Relaxed structures from a DFT study of a Si vacancy near the interface of HfO2 on Si(001)

They can include metastable forms and reference structures, such as a clean host or a free molecule. Learned potentials proposed many of the starting structures, and made any amorphous part.

A periodic cell (H4Hf39O90Si103), relaxed in r2SCAN:
236
Lattice="10.8885 0 0 0 10.8885 0 -0.3885 -0.5417 31.6355" pbc="T T T"
O 1.334 9.333 0.147
O 1.201 4.133 0.261
Si 7.644 8.365 0.365
Si 0.165 10.463 0.391
Si 5.367 10.7 0.415
Si 2.413 3.054 0.521
Si 10.876 5.172 0.64
Si 7.456 3.163 0.715
Si 5.835 4.954 0.71
Si 2.4 8.203 0.666
Si 1.244 1.295 1.661
Si 9.333 9.455 1.676
Si 6.547 1.321 1.824
Si 9.313 4.005 1.909
Si 3.985 4.079 1.908
Si 1.153 6.729 1.95
Si 6.706 6.775 1.878
Si 3.937 9.482 1.859
Si 8.021 -0.039 3.086
Si 10.735 2.581 3.126
Si 2.561 -0.004 3.156
Si 2.599 5.419 3.247
Si 5.291 8.104 3.207
Si 10.638 8.132 3.181
Si 5.23 2.637 3.266
Si 8.061 5.451 3.277
Si 9.361 1.279 4.516
Si 1.205 3.993 4.505
Si 1.167 9.503 4.498
Si 6.675 9.497 4.503
Si 3.886 1.293 4.609
Si 6.64 4.042 4.556
Si 3.923 6.779 4.597
Si 9.396 6.783 4.634
Si 5.302 -0.067 5.899
Si 10.703 -0.059 5.898
Si 2.533 2.672 5.932
Si 8.018 2.663 5.886
Si 5.28 5.396 5.931
Si 10.776 5.377 5.902
Si 2.529 8.141 5.891
Si 7.999 8.153 5.919
Si 9.394 4.024 7.237
Si 3.918 9.467 7.245
Si 1.16 1.307 7.261
Si 6.651 1.305 7.268
Si 3.91 4.034 7.289
Si 1.215 6.753 7.284
Si 6.649 6.78 7.26
Si 9.363 9.483 7.295
Si 2.534 -0.07 8.572
Si 5.279 2.661 8.632
Si 10.729 2.684 8.64
Si 8.044 5.412 8.563
Si 5.269 8.112 8.624
Si 10.72 8.105 8.644
Si 8.008 -0.044 8.661
Si 2.569 5.402 8.667
Si 3.855 1.277 9.94
Si 6.692 4.072 9.909
Si 9.375 1.334 10.008
Si 1.203 4.033 10.029
Si 3.951 6.75 10.02
Si 9.372 6.723 9.998
Si 1.213 9.471 9.979
Si 6.619 9.471 9.999
Si -0.119 -0.022 11.339
Si 5.213 -0.035 11.325
Si 7.998 2.737 11.321
Si 5.332 5.341 11.335
Si 7.951 8.046 11.333
Si 2.576 2.643 11.376
Si 10.735 5.386 11.407
Si 2.581 8.12 11.355
Si 9.322 9.485 12.544
Si 6.364 1.6 12.551
Si 4.198 3.772 12.662
Si 1.316 6.695 12.722
Si 1.209 1.32 12.802
Si 9.356 4.04 12.785
Si 6.621 6.687 12.779
Si 3.899 9.48 12.758
Si 7.809 0.068 13.703
Si -0.134 8.186 13.943
Si 2.807 5.204 14.072
Si 5.214 8.046 14.099
Si 2.67 0.049 14.178
Si 10.703 2.683 14.181
Si 8.022 5.388 14.204
Si 6.659 9.543 15.137
Si 9.011 1.322 15.222
Si 9.52 6.794 15.375
Si 1.141 9.538 15.414
Si 1.346 4.024 15.505
Si 4.22 1.315 15.586
Si 3.918 6.696 15.591
Si 6.791 1.994 16.022
Si 7.023 4.346 16.131
Si 8.123 8.325 16.433
Si 10.227 -0.211 16.52
Si 1.984 7.657 16.593
Si 0.378 5.861 16.678
Si 5.481 -0.179 16.818
Si 3.017 2.958 16.887
H 8.132 4.437 17.145
Si 5.147 5.314 17.183
O 9.168 9.496 17.185
O 6.559 1.008 17.373
O 7.001 7.644 17.355
O 4.07 4.072 17.565
O 10.55 0.488 17.977
H 2.26 8.009 18.006
O 4.987 9.734 18.034
O 0.01 5.444 18.197
O 2.428 2.304 18.27
O 5.639 5.867 18.646
Hf 5.968 8.002 19.079
Hf 9.218 10.261 19.283
Hf 1.001 1.422 19.429
O 7.711 9.009 19.419
O 1.656 10.314 19.523
O 3.875 7.894 19.633
Hf 3.648 9.989 19.741
O 10.587 2.871 19.757
O 8.569 6.184 19.847
O 8.08 0.919 19.881
O 4.349 1.049 19.941
Hf 10.109 4.889 19.935
O 5.972 3.054 20.034
Hf 3.956 3.168 20.223
O 10.115 8.776 20.274
O 2.49 4.561 20.482
Hf 6.826 4.983 20.49
O 8.507 3.8 20.635
O 5.471 9.717 20.657
O 10.484 0.41 20.756
Hf 6.253 0.868 20.788
O 6.525 7.168 20.823
O 2.084 1.976 21.052
O 4.813 5.073 21.106
Hf 3.315 6.616 21.156
Hf 8.402 7.887 21.185
Hf 9.199 2.035 21.362
O 0.336 5.292 21.521
Hf 0.828 9.597 21.472
O 1.496 7.663 21.584
O 2.916 10.082 21.648
O 7.609 9.927 21.895
O 7.301 1.956 22.179
O 4.051 2.873 22.251
Hf 1.644 3.814 22.268
O 9.125 6.355 22.416
O 4.386 7.671 22.364
O -0.234 2.836 22.549
O 6.906 4.929 22.523
O 5.239 0.47 22.661
Hf 3.196 0.878 22.752
O 10.145 8.741 22.813
Hf 5.696 9.094 22.761
O 3.009 5.426 22.943
Hf 0.146 6.773 22.995
Hf 5.005 4.535 23.243
O 1.036 -0.25 23.274
O 7.426 7.989 23.274
O 9.209 0.792 23.396
O 2.025 2.268 23.67
Hf 8.609 9.779 23.728
Hf 7.833 6.027 24.026
Hf 0.194 1.491 24.087
Hf 6.778 1.501 24.091
O 0.84 5.052 24.053
O 1.617 7.741 24.347
O 5.987 3.259 24.425
O 6.673 10.37 24.45
O 3.287 -0.239 24.496
O 5.722 6.012 24.514
O 9.923 6.675 24.839
O 4.962 8.604 24.761
Hf 2.601 6.004 24.949
O 3.66 4.255 25.097
O 8.541 4.433 25.214
Hf 1.647 9.59 25.268
O 0.245 2.873 25.539
O 5.116 1.348 25.59
O 8.869 9.629 25.711
O 0.716 0.413 25.797
O 7.993 1.525 25.764
Hf 10.508 4.814 25.766
O 7.643 7.05 25.859
Hf 4.779 10.288 25.896
Hf 5.665 7.267 26.104
Hf 4.381 3.006 26.412
O 1.402 5.666 26.547
O 3.649 6.843 26.487
Hf 9.402 7.78 26.578
O 0.345 8.717 26.738
Hf 7.791 3.299 26.842
O 3.05 9.498 26.787
O 5.936 4.206 26.897
O 6.226 9.211 27.055
Hf 8.005 -0.121 27.31
O 2.503 2.706 27.341
Hf 0.475 1.837 27.36
O 9.768 3.39 27.356
O 9.889 6.002 27.512
O 4.491 0.336 27.94
O 9.814 0.508 27.869
O 7.087 1.712 28.014
Hf 2.327 6.678 28.119
O 6.108 6.745 28.115
O 8.89 8.909 28.219
O 1.431 0.231 28.55
O 7.824 4.334 28.742
O 3.671 5.3 28.68
Hf -0.072 9.732 28.686
O 4.729 2.963 28.759
Hf 3.121 9.939 28.806
Hf 5.856 4.901 28.879
Hf 10.084 4.633 29.018
O 1.641 8.472 29.002
O 0.527 2.985 29.092
O 6.935 -0.429 29.193
Hf 2.503 3.63 29.153
O 1.195 5.378 29.183
O 4.382 8.456 29.245
Hf 6.365 8.492 29.177
Hf 5.63 1.177 29.278
O 7.492 7.346 30.474
O 10.209 10.238 30.516
O 4.43 -0.03 30.647
O 2.783 2.416 30.723
O 5.355 4.858 30.795
H 7.278 2.286 30.87
O 9.769 5.112 30.916
H 2.663 6.984 31.145
O 6.096 9.009 31.566

A periodic cell (H4Hf39O90Si103, charge +1, net moment 1 μB), relaxed in r2SCAN:
236
Lattice="10.8885 0 0 0 10.8885 0 -0.3885 -0.5417 31.6355" pbc="T T T"
O 1.282 9.346 0.164
O 1.146 4.148 0.281
Si 7.601 8.392 0.387
Si 0.123 10.488 0.397
Si 5.325 10.721 0.419
Si 2.369 3.085 0.54
Si 10.827 5.198 0.643
Si 7.397 3.186 0.739
Si 5.784 4.985 0.72
Si 2.35 8.221 0.689
Si 1.195 1.323 1.676
Si 9.284 9.49 1.697
Si 6.488 1.344 1.846
Si 9.257 4.039 1.918
Si 3.926 4.117 1.939
Si 6.649 6.806 1.896
Si 3.886 9.512 1.87
Si 1.092 6.753 1.971
Si 7.963 -0.013 3.117
Si 10.676 2.612 3.14
Si 2.506 0.021 3.172
Si 5.232 8.135 3.227
Si 10.58 8.157 3.203
Si 5.169 2.662 3.287
Si 2.526 5.449 3.284
Si 8.001 5.478 3.293
Si 9.304 1.317 4.542
Si 1.119 4.025 4.545
Si 1.111 9.529 4.517
Si 6.611 9.524 4.537
Si 3.822 1.318 4.633
Si 6.578 4.071 4.574
Si 3.862 6.814 4.623
Si 9.327 6.813 4.658
Si 5.234 -0.039 5.938
Si 10.65 -0.029 5.917
Si 2.471 2.706 5.949
Si 7.948 2.695 5.914
Si 2.465 8.172 5.922
Si 5.217 5.423 5.952
Si 10.674 5.403 5.957
Si 7.931 8.171 5.953
Si 1.109 1.345 7.28
Si 6.584 1.347 7.301
Si 3.847 4.065 7.31
Si 9.264 4.062 7.316
Si 1.147 6.777 7.306
Si 6.574 6.796 7.303
Si 3.852 9.493 7.292
Si 9.299 9.514 7.308
Si 2.487 -0.011 8.614
Si 10.657 2.707 8.644
Si 7.938 -0.017 8.672
Si 5.211 2.707 8.673
Si 2.507 5.425 8.689
Si 7.882 5.43 8.696
Si 5.206 8.12 8.669
Si 10.652 8.133 8.653
Si 3.836 1.333 10.005
Si 9.302 1.371 10.006
Si 1.138 4.049 10.03
Si 9.3 6.762 10.023
Si 1.138 9.526 9.968
Si 6.559 9.491 10.016
Si 6.462 4.106 10.115
Si 3.859 6.768 10.079
Si 10.687 -0.001 11.332
Si 7.974 2.79 11.337
Si 2.508 8.201 11.336
Si 5.184 -0.033 11.362
Si 2.461 2.644 11.374
Si 10.692 5.424 11.39
Si 7.896 8.088 11.36
Si 5.05 5.401 11.634
Si 6.537 1.455 12.574
Si 9.317 9.483 12.585
Si 1.272 6.752 12.673
Si 1.151 1.31 12.774
Si 9.344 4.075 12.778
Si 6.576 6.739 12.82
Si 3.856 9.494 12.773
Si 7.971 0.095 13.841
Si 2.913 5.376 13.832
Si 10.706 8.136 13.96
Si -0.116 2.752 14.13
Si 5.229 8.135 14.133
Si 2.527 -0.023 14.166
Si 5.339 2.657 14.181
Si 7.994 5.395 14.187
Si 6.703 9.604 15.155
Si 9.265 1.36 15.308
Si 1.456 4.117 15.309
Si 9.481 6.759 15.401
Si 1.131 9.423 15.42
Si 3.967 1.312 15.512
Si 3.964 6.709 15.549
Si 6.596 4.057 15.577
Si 8.128 8.34 16.442
Si 10.336 -0.283 16.556
Si 0.402 5.83 16.617
Si 2.024 7.592 16.582
Si 5.577 -0.013 16.745
Si 7.681 2.305 16.785
Si 2.916 2.973 16.831
Si 5.14 5.216 17.094
O 9.187 9.493 17.182
O 6.64 1.124 17.317
O 6.976 7.658 17.315
O 4.028 4.024 17.514
O 4.992 9.914 17.938
O 10.593 0.429 18.012
H 8.308 2.915 17.985
H 2.299 7.964 17.989
O 0.052 5.293 18.1
O 2.286 2.314 18.174
O 5.724 5.766 18.515
Hf 5.987 8.005 19.044
Hf 9.242 10.245 19.308
Hf 1.021 1.406 19.445
O 7.734 8.989 19.385
O 1.687 10.299 19.519
O 3.922 7.903 19.565
Hf 3.689 10.017 19.7
O 10.587 2.833 19.763
O 8.628 6.159 19.805
O 8.099 0.917 19.858
O 4.354 1.081 19.901
Hf 10.151 4.858 19.9
O 6.009 3.031 20.017
Hf 3.982 3.189 20.243
O 10.136 8.751 20.286
O 2.508 4.573 20.469
Hf 6.867 4.96 20.45
O 8.546 3.797 20.64
O 5.511 9.73 20.598
O 6.554 7.118 20.726
O 10.503 0.386 20.771
Hf 6.269 0.899 20.763
O 2.118 1.995 21.04
O 4.844 5.067 21.056
Hf 3.355 6.627 21.134
Hf 8.414 7.864 21.162
Hf 9.23 2.023 21.371
O 0.349 5.291 21.497
Hf 0.874 9.59 21.469
O 1.541 7.655 21.567
O 2.966 10.087 21.621
O 7.652 9.915 21.861
O 7.326 1.952 22.168
O 4.087 2.88 22.248
Hf 1.663 3.831 22.268
O 4.449 7.682 22.313
O 9.15 6.366 22.402
O -0.209 2.841 22.544
O 6.928 4.948 22.49
O 5.258 0.471 22.627
Hf 3.212 0.875 22.749
O 10.2 8.751 22.83
Hf 5.72 9.13 22.752
O 3.049 5.445 22.922
Hf 0.172 6.776 22.981
O 1.09 -0.226 23.247
Hf 5.042 4.545 23.231
O 7.436 7.985 23.229
O 9.241 0.79 23.387
O 2.051 2.282 23.66
Hf 8.641 9.776 23.709
O 0.869 5.055 24.036
Hf 7.857 6.031 24.013
Hf 0.225 1.497 24.083
Hf 6.804 1.507 24.086
O 1.647 7.744 24.332
O 6.025 3.272 24.404
O 6.698 10.372 24.415
O 3.313 -0.238 24.486
O 5.747 6.016 24.503
O 4.985 8.613 24.743
O 9.947 6.674 24.824
Hf 2.628 6.006 24.941
O 3.685 4.255 25.084
O 8.557 4.439 25.207
Hf 1.667 9.587 25.266
O 0.268 2.878 25.534
O 5.135 1.356 25.573
O 8.885 9.634 25.696
O 0.739 0.415 25.786
O 8.009 1.528 25.757
Hf 10.526 4.818 25.759
O 7.665 7.068 25.833
Hf 4.794 10.294 25.891
Hf 5.688 7.275 26.092
Hf 4.386 3.006 26.41
O 1.421 5.674 26.534
O 3.67 6.852 26.475
Hf 9.426 7.788 26.565
O 0.367 8.72 26.73
Hf 7.802 3.305 26.837
O 3.066 9.506 26.78
O 5.94 4.201 26.899
O 6.241 9.216 27.041
Hf 8.023 -0.122 27.305
O 2.517 2.709 27.342
O 9.781 3.396 27.347
Hf 0.488 1.841 27.358
O 9.903 6.005 27.499
O 4.504 0.343 27.93
O 9.831 0.509 27.86
O 7.101 1.712 28.006
Hf 2.343 6.688 28.11
O 6.129 6.745 28.104
O 8.909 8.911 28.209
O 1.441 0.237 28.55
O 7.831 4.336 28.736
O 3.683 5.306 28.665
Hf -0.062 9.736 28.695
O 4.739 2.964 28.774
Hf 3.131 9.951 28.805
Hf 5.863 4.903 28.882
Hf 10.096 4.64 29.012
O 1.65 8.482 29.003
O 0.537 2.994 29.086
O 6.943 -0.433 29.189
Hf 2.513 3.64 29.155
O 1.208 5.387 29.175
O 4.384 8.454 29.23
Hf 6.365 8.492 29.17
Hf 5.647 1.179 29.272
O 7.464 7.366 30.5
O 10.191 10.26 30.514
O 4.41 -0.021 30.634
O 2.76 2.458 30.753
O 5.336 4.874 30.799
H 7.221 2.302 30.895
O 9.753 5.136 30.903
H 2.615 6.995 31.174
O 6.059 9.033 31.586

A periodic cell (H4Hf39O90Si103, charge +2), relaxed in r2SCAN:
236
Lattice="10.8885 0 0 0 10.8885 0 -0.3885 -0.5417 31.6355" pbc="T T T"
O 1.306 9.363 0.17
O 1.158 4.162 0.303
Si 7.62 8.412 0.389
Si 0.138 10.494 0.39
Si 5.348 10.742 0.425
Si 2.378 3.098 0.549
Si 10.835 5.211 0.644
Si 7.42 3.198 0.739
Si 5.805 4.995 0.72
Si 2.373 8.233 0.683
Si 1.207 1.333 1.677
Si 9.305 9.503 1.706
Si 6.513 1.36 1.853
Si 9.271 4.049 1.923
Si 3.95 4.131 1.949
Si 6.668 6.817 1.896
Si 3.906 9.525 1.866
Si 1.108 6.769 1.965
Si 7.986 0.003 3.117
Si 10.692 2.622 3.136
Si 2.522 0.029 3.165
Si 5.251 8.149 3.221
Si 10.6 8.171 3.203
Si 5.192 2.67 3.292
Si 2.54 5.468 3.28
Si 8.02 5.492 3.292
Si 9.327 1.328 4.542
Si 1.14 4.035 4.533
Si 1.131 9.543 4.516
Si 6.631 9.534 4.529
Si 3.839 1.326 4.625
Si 6.601 4.085 4.575
Si 3.882 6.835 4.62
Si 9.345 6.824 4.655
Si 5.254 -0.032 5.925
Si 10.666 -0.021 5.917
Si 2.49 2.716 5.935
Si 7.974 2.703 5.91
Si 5.233 5.436 5.94
Si 10.7 5.416 5.94
Si 2.479 8.194 5.923
Si 7.949 8.184 5.944
Si 6.606 1.348 7.283
Si 1.133 1.357 7.271
Si 3.864 4.074 7.291
Si 9.301 4.077 7.301
Si 1.161 6.792 7.294
Si 6.589 6.806 7.286
Si 3.877 9.513 7.293
Si 9.316 9.522 7.305
Si 2.491 0.003 8.617
Si 5.237 2.716 8.638
Si 10.674 2.699 8.638
Si 10.666 8.142 8.647
Si 7.951 -0.014 8.665
Si 2.525 5.439 8.661
Si 7.922 5.45 8.659
Si 5.226 8.13 8.657
Si 3.888 1.349 10
Si 9.318 1.369 10.002
Si 1.145 4.093 10.017
Si 9.309 6.774 10.016
Si 1.156 9.525 9.971
Si 6.571 9.496 10.014
Si 6.526 4.096 10.052
Si 3.866 6.776 10.056
Si 10.695 -0.006 11.321
Si 2.408 2.602 11.299
Si 7.986 2.781 11.329
Si 2.517 8.191 11.338
Si 5.195 -0.037 11.369
Si 10.679 5.432 11.392
Si 7.902 8.092 11.355
Si 5.15 5.41 11.499
Si 6.54 1.46 12.573
Si 9.315 9.489 12.59
Si 1.255 6.758 12.675
Si 1.153 1.314 12.796
Si 9.338 4.072 12.775
Si 6.577 6.725 12.817
Si 3.854 9.491 12.77
Si 7.956 0.086 13.843
Si 2.787 5.374 13.914
Si 10.692 8.139 13.968
Si -0.144 2.746 14.137
Si 5.212 8.114 14.123
Si 2.53 -0.032 14.171
Si 5.325 2.664 14.168
Si 7.987 5.386 14.19
Si 6.681 9.592 15.149
Si 9.246 1.347 15.311
Si 1.389 4.098 15.363
Si 9.462 6.762 15.405
Si 1.12 9.422 15.425
Si 3.959 1.319 15.505
Si 6.581 4.053 15.576
Si 3.946 6.701 15.553
Si 8.106 8.34 16.449
Si 0.37 5.84 16.646
Si 2.008 7.592 16.591
Si 10.322 10.601 16.565
Si 5.558 -0.019 16.741
Si 7.666 2.299 16.787
Si 2.894 2.961 16.839
Si 5.122 5.21 17.096
O 9.172 9.487 17.177
O 6.628 1.113 17.305
O 6.948 7.656 17.309
O 4.004 4.021 17.495
O 4.963 9.913 17.925
O 10.579 0.423 18.014
H 8.294 2.909 17.983
H 2.305 7.967 17.992
O 0.029 5.313 18.127
O 2.276 2.288 18.173
O 5.702 5.76 18.512
Hf 5.971 7.998 19.057
Hf 9.231 10.238 19.317
O 7.726 8.978 19.38
Hf 1.009 1.399 19.46
O 1.671 10.289 19.519
O 3.907 7.895 19.565
Hf 3.673 10.011 19.704
O 10.576 2.829 19.765
O 8.607 6.147 19.807
O 8.089 0.912 19.857
O 4.349 1.07 19.907
Hf 10.133 4.851 19.926
O 6.002 3.025 20.013
Hf 3.98 3.176 20.266
O 10.126 8.741 20.288
O 2.502 4.559 20.475
Hf 6.856 4.948 20.461
O 5.503 9.714 20.588
O 8.535 3.787 20.659
O 6.54 7.11 20.731
O 10.492 0.378 20.775
Hf 6.261 0.879 20.767
O 2.113 1.985 21.048
O 4.836 5.056 21.065
Hf 3.343 6.616 21.138
Hf 8.404 7.855 21.165
Hf 9.218 2.01 21.383
O 0.346 5.284 21.508
Hf 0.863 9.579 21.474
O 1.532 7.647 21.57
O 2.954 10.078 21.623
O 7.642 9.909 21.857
O 7.311 1.941 22.171
O 4.09 2.864 22.263
Hf 1.654 3.823 22.278
O 4.436 7.675 22.313
O 9.142 6.357 22.399
O -0.217 2.832 22.548
O 6.921 4.939 22.498
O 5.248 0.449 22.628
Hf 3.203 0.861 22.757
O 10.19 8.743 22.83
Hf 5.709 9.118 22.755
O 3.042 5.436 22.926
Hf 0.164 6.77 22.987
Hf 5.036 4.537 23.242
O 7.43 7.98 23.229
O 1.082 -0.237 23.253
O 9.234 0.783 23.383
O 2.043 2.271 23.665
Hf 8.632 9.771 23.709
O 0.863 5.047 24.04
Hf 7.851 6.025 24.015
Hf 0.217 1.487 24.089
Hf 6.793 1.502 24.091
O 1.638 7.737 24.336
O 6.027 3.271 24.421
O 6.694 10.366 24.422
O 3.305 -0.252 24.49
O 5.739 6.013 24.505
O 4.98 8.605 24.743
O 9.938 6.669 24.825
Hf 2.622 6 24.942
O 3.678 4.247 25.085
O 8.553 4.435 25.205
Hf 1.661 9.58 25.269
O 0.261 2.87 25.538
O 5.123 1.35 25.564
O 8.889 9.63 25.694
O 0.735 0.408 25.793
O 8.008 1.526 25.753
Hf 10.519 4.81 25.759
O 7.657 7.062 25.835
Hf 4.794 10.288 25.889
Hf 5.679 7.268 26.094
Hf 4.381 3 26.411
O 1.413 5.663 26.533
O 3.661 6.845 26.479
Hf 9.417 7.781 26.566
O 0.365 8.709 26.742
Hf 7.793 3.307 26.832
O 3.067 9.493 26.783
O 5.93 4.205 26.901
O 6.241 9.215 27.039
Hf 8.022 -0.117 27.297
O 2.512 2.709 27.345
Hf 0.485 1.839 27.362
O 9.773 3.39 27.351
O 9.898 5.999 27.5
O 4.499 0.346 27.925
O 9.829 0.504 27.862
O 7.094 1.716 27.996
Hf 2.321 6.679 28.104
O 6.122 6.748 28.109
O 8.9 8.906 28.209
O 1.439 0.232 28.556
O 7.823 4.338 28.737
O 3.671 5.312 28.675
Hf -0.063 9.73 28.687
O 4.731 2.969 28.777
Hf 3.131 9.943 28.795
Hf 5.855 4.906 28.879
Hf 10.083 4.634 29.011
O 1.657 8.475 29.007
O 0.532 2.989 29.094
O 6.949 -0.423 29.184
Hf 2.508 3.643 29.155
O 1.195 5.382 29.179
Hf 6.389 8.499 29.16
Hf 5.642 1.181 29.263
O 4.415 8.491 29.265
O 7.482 7.382 30.508
O 10.191 10.254 30.514
O 4.434 0.014 30.656
O 2.773 2.478 30.769
O 5.34 4.882 30.803
H 7.254 2.31 30.902
O 9.752 5.136 30.909
H 2.635 7.002 31.171
O 6.088 9.058 31.614

A periodic cell (H4Hf39O90Si103, charge +2), relaxed in r2SCAN:
236
Lattice="10.8885 0 0 0 10.8885 0 -0.3885 -0.5417 31.6355" pbc="T T T"
O 6.586 9.641 0.049
O 1.409 9.384 0.171
O 1.239 4.174 0.32
Si 7.697 8.421 0.404
Si 0.211 10.482 0.398
Si 5.484 10.796 0.512
Si 2.441 3.084 0.563
Si 5.892 4.975 0.728
Si 0.016 5.212 0.656
Si 2.472 8.251 0.688
Si 7.522 3.193 0.769
Si 1.271 1.326 1.7
Si 9.398 9.488 1.736
Si 6.638 1.383 1.945
Si 6.746 6.811 1.904
Si 4.001 9.542 1.888
Si 4.04 4.109 1.951
Si 9.358 4.052 1.963
Si 1.202 6.777 1.967
Si 2.604 0.03 3.188
Si 8.101 -0.002 3.162
Si 10.781 2.625 3.17
Si 5.337 8.149 3.236
Si 10.7 8.165 3.228
Si 5.282 2.686 3.342
Si 2.642 5.462 3.274
Si 8.102 5.502 3.315
Si 1.245 4.042 4.545
Si 6.718 9.536 4.545
Si 9.425 1.331 4.584
Si 6.694 4.1 4.622
Si 3.966 6.83 4.634
Si 1.22 9.544 4.552
Si 3.914 1.332 4.653
Si 9.433 6.826 4.678
Si 5.34 -0.03 5.94
Si 8.08 2.714 5.95
Si 10.811 5.419 5.948
Si 10.765 -0.011 5.956
Si 2.573 2.722 5.972
Si 5.315 5.447 5.977
Si 2.577 8.187 5.95
Si 8.035 8.191 5.961
Si 1.214 1.361 7.32
Si 6.677 1.364 7.294
Si 3.943 4.081 7.326
Si 9.45 4.076 7.321
Si 1.249 6.792 7.327
Si 6.681 6.827 7.308
Si 3.958 9.525 7.312
Si 9.395 9.529 7.321
Si 8.062 5.459 8.623
Si 2.591 0.013 8.654
Si 8.027 0.005 8.671
Si -0.075 2.735 8.726
Si 5.313 2.713 8.67
Si 2.6 5.432 8.71
Si 5.294 8.14 8.685
Si 10.751 8.157 8.669
Si 3.922 1.374 10.039
Si 9.403 1.356 10.014
Si 6.682 4.126 9.967
Si 9.4 6.783 10.027
Si 1.24 9.528 9.996
Si 6.656 9.522 10.018
Si 1.316 4.062 10.148
Si 3.956 6.774 10.075
Si 8.046 2.805 11.322
Si -0.096 0.026 11.36
Si 5.211 -0.037 11.377
Si -0.128 5.43 11.413
Si 5.362 5.411 11.427
Si 7.998 8.139 11.362
Si 2.57 8.16 11.373
Si 2.738 2.722 11.586
Si 6.671 1.366 12.499
Si 9.402 9.51 12.602
Si 1.268 6.773 12.733
Si 1.214 1.376 12.805
Si 9.364 4.104 12.778
Si 6.646 6.803 12.783
Si 3.873 9.491 12.79
Si 4.279 4.043 13.053
Si 7.985 0.066 13.84
Si 10.674 8.108 13.998
Si 2.686 5.434 14.145
Si 5.204 8.102 14.143
Si 2.506 -0.027 14.167
Si -0.154 2.762 14.161
Si 7.902 5.348 14.154
Si 6.116 3.976 15.103
Si 6.654 9.61 15.14
Si 9.172 1.41 15.308
Si 9.389 6.721 15.422
Si 1.056 9.46 15.438
Si 1.272 4.128 15.489
Si 3.869 1.246 15.568
Si 3.857 6.817 15.669
Si 8.067 8.346 16.427
Si 7.345 2.382 16.481
Si 10.245 -0.234 16.561
Si 5.484 -0.036 16.731
Si 0.29 5.881 16.726
Si 1.905 7.676 16.698
Si 2.837 2.976 16.853
Si 5.035 5.204 17.035
O 6.512 1.169 17.241
O 9.133 9.495 17.167
O 6.912 7.659 17.289
H 7.804 3.329 17.539
O 3.938 4.032 17.516
O 4.963 9.875 17.941
O 10.536 0.428 18.023
H 2.075 8.077 18.11
O 2.293 2.247 18.197
O -0.021 5.399 18.225
O 5.744 5.672 18.421
Hf 5.935 7.99 19.023
Hf 9.193 10.215 19.311
O 7.685 8.96 19.374
Hf 0.968 1.378 19.461
O 3.873 7.853 19.541
O 1.627 10.268 19.527
Hf 3.631 9.975 19.704
O 8.048 0.887 19.841
O 10.548 2.821 19.76
O 8.554 6.124 19.816
O 4.298 1.03 19.907
O 5.948 2.977 20.015
Hf 10.087 4.837 19.968
Hf 3.925 3.14 20.237
O 10.075 8.717 20.297
Hf 6.803 4.917 20.411
O 2.449 4.522 20.469
O 8.478 3.752 20.638
O 5.458 9.683 20.587
O 6.483 7.081 20.694
O 10.451 0.358 20.772
Hf 6.22 0.858 20.754
O 4.787 5.029 21.015
O 2.069 1.949 21.052
Hf 3.302 6.586 21.119
Hf 8.346 7.816 21.148
Hf 9.176 1.987 21.368
O 0.321 5.261 21.534
Hf 0.821 9.552 21.47
O 1.492 7.625 21.562
O 2.919 10.045 21.623
O 7.59 9.887 21.858
O 7.277 1.915 22.155
O 4.037 2.848 22.247
Hf 1.626 3.791 22.279
O 4.396 7.643 22.295
O 9.11 6.335 22.393
O -0.258 2.804 22.541
O 6.874 4.939 22.46
O 5.214 0.433 22.62
Hf 3.17 0.841 22.744
Hf 5.661 9.091 22.74
O 10.161 8.724 22.845
O 3.016 5.407 22.915
Hf 0.132 6.748 22.991
Hf 5.008 4.51 23.215
O 7.382 7.949 23.215
O 1.048 -0.27 23.255
O 9.187 0.752 23.38
O 2.003 2.237 23.665
Hf 8.589 9.737 23.697
O 0.837 5.019 24.041
Hf 7.805 5.995 23.999
Hf 0.174 1.458 24.081
Hf 6.77 1.481 24.075
O 1.614 7.702 24.331
O 6.02 3.254 24.38
O 6.637 10.344 24.43
O 3.277 -0.272 24.481
O 5.695 5.983 24.495
O 4.94 8.566 24.732
O 9.903 6.641 24.821
Hf 2.598 5.958 24.93
O 3.648 4.204 25.078
O 8.519 4.408 25.186
Hf 1.626 9.556 25.234
O 0.217 2.839 25.53
O 5.099 1.343 25.556
O 7.98 1.506 25.743
Hf 10.479 4.78 25.75
O 8.842 9.601 25.684
O 0.705 0.381 25.785
O 7.616 7.022 25.833
Hf 4.794 10.268 25.854
Hf 5.639 7.239 26.093
Hf 4.339 2.97 26.423
O 1.378 5.609 26.518
O 3.627 6.791 26.486
Hf 9.38 7.754 26.553
O 0.327 8.688 26.718
O 3.054 9.433 26.74
Hf 7.754 3.292 26.821
O 5.892 4.192 26.884
O 6.204 9.188 27.03
Hf 7.993 -0.122 27.28
O 2.465 2.681 27.347
O 9.736 3.364 27.344
Hf 0.449 1.812 27.353
O 9.871 5.974 27.496
O 4.461 0.328 27.914
O 9.802 0.47 27.862
O 7.083 1.714 27.99
Hf 2.252 6.61 28.085
O 6.055 6.747 28.128
O 8.869 8.874 28.205
O 1.41 0.192 28.538
O 7.791 4.338 28.724
O 3.622 5.285 28.709
Hf -0.101 9.695 28.676
Hf 3.085 9.886 28.697
O 4.695 2.953 28.753
Hf 5.81 4.887 28.869
Hf 10.029 4.6 29.011
O 1.634 8.416 28.966
O 6.946 -0.426 29.148
O 0.484 2.946 29.1
Hf 2.459 3.601 29.164
O 1.143 5.333 29.177
Hf 6.405 8.499 29.163
Hf 5.612 1.162 29.253
O 4.451 8.606 29.373
O 7.516 7.398 30.514
O 10.22 10.205 30.527
O 4.62 0.161 30.798
O 2.775 2.431 30.756
O 5.389 4.845 30.808
H 7.36 2.275 30.946
O 9.773 5.092 30.93
H 2.725 7.019 31.172
